Relaxed crystal structures

TlBaBO3 (P-3m1), relaxed in r2SCAN:
{"group": "P-3m1", "cell": {"a": 5.451, "c": 7.921}, "sites": [["Tl", "2d", "1/3", "2/3", 0.3956], ["Ba", "2d", "1/3", "2/3", 0.8913], ["B", "2c", 0, 0, 0.1877], ["O", "6i", 0.1469, 0.8531, 0.1832]]}

BaBiO(BO3) (C2/m), relaxed in r2SCAN:
{"group": "C2/m", "cell": {"a": 9.103, "b": 5.911, "c": 8.357, "beta": 112.8}, "sites": [["Ba", "4i", 0.3813, 0, 0.1657], ["Bi", "4i", 0.8104, 0, 0.3892], ["B", "4i", 0.0454, 0, 0.1871], ["O", "4i", 0.8816, 0, 0.1669], ["O", "8j", 0.1217, 0.2018, 0.1947], ["O", "4h", 0, 0.243, 0.5]]}

BaHgBO3 (C2/m), relaxed in r2SCAN:
{"group": "C2/m", "cell": {"a": 9.289, "b": 5.473, "c": 9, "beta": 107.35}, "sites": [["Ba", "4i", 0.6957, 0, 0.1033], ["Hg", "4i", 0.4246, 0, 0.3551], ["B", "4i", 0.0496, 0, 0.1736], ["O", "4i", 0.1992, 0, 0.1697], ["O", "8j", 0.9745, 0.2192, 0.1668]]}

BaBiO(BO3) (P21/m), relaxed in r2SCAN:
{"group": "P2_1/m", "cell": {"a": 6.144, "b": 5.157, "c": 7.581, "beta": 95.94}, "sites": [["Ba", "2e", 0.2314, 0.25, 0.3944], ["Bi", "2e", 0.1871, 0.25, 0.862], ["B", "2e", 0.6984, 0.25, 0.2375], ["O", "2e", 0.8742, 0.25, 0.1387], ["O", "2e", 0.9537, 0.25, 0.6548], ["O", "4f", 0.39, 0.5188, 0.7144]]}

BaBiO(BO3) (C2/m), relaxed in r2SCAN:
{"group": "C2/m", "cell": {"a": 12.892, "b": 5.124, "c": 8.544, "beta": 129.27}, "sites": [["Ba", "4i", 0.5708, 0, 0.8444], ["Bi", "4i", 0.1776, 0, 0.608], ["B", "4i", 0.7892, 0, 0.7328], ["O", "4i", 0.6503, 0, 0.5953], ["O", "4i", 0.1482, 0, 0.8147], ["O", "8j", 0.3541, 0.2634, 0.7941]]}

BaLuO(BO3) (P-6), relaxed in r2SCAN:
{"group": "P-6", "cell": {"a": 5.162, "c": 4.355}, "sites": [["Lu", "1a", 0, 0, 0], ["O", "1b", 0, 0, 0.5], ["B", "1c", "1/3", "2/3", 0], ["Ba", "1f", "2/3", "1/3", 0.5], ["O", "3j", 0.4153, 0.4513, 0]]}
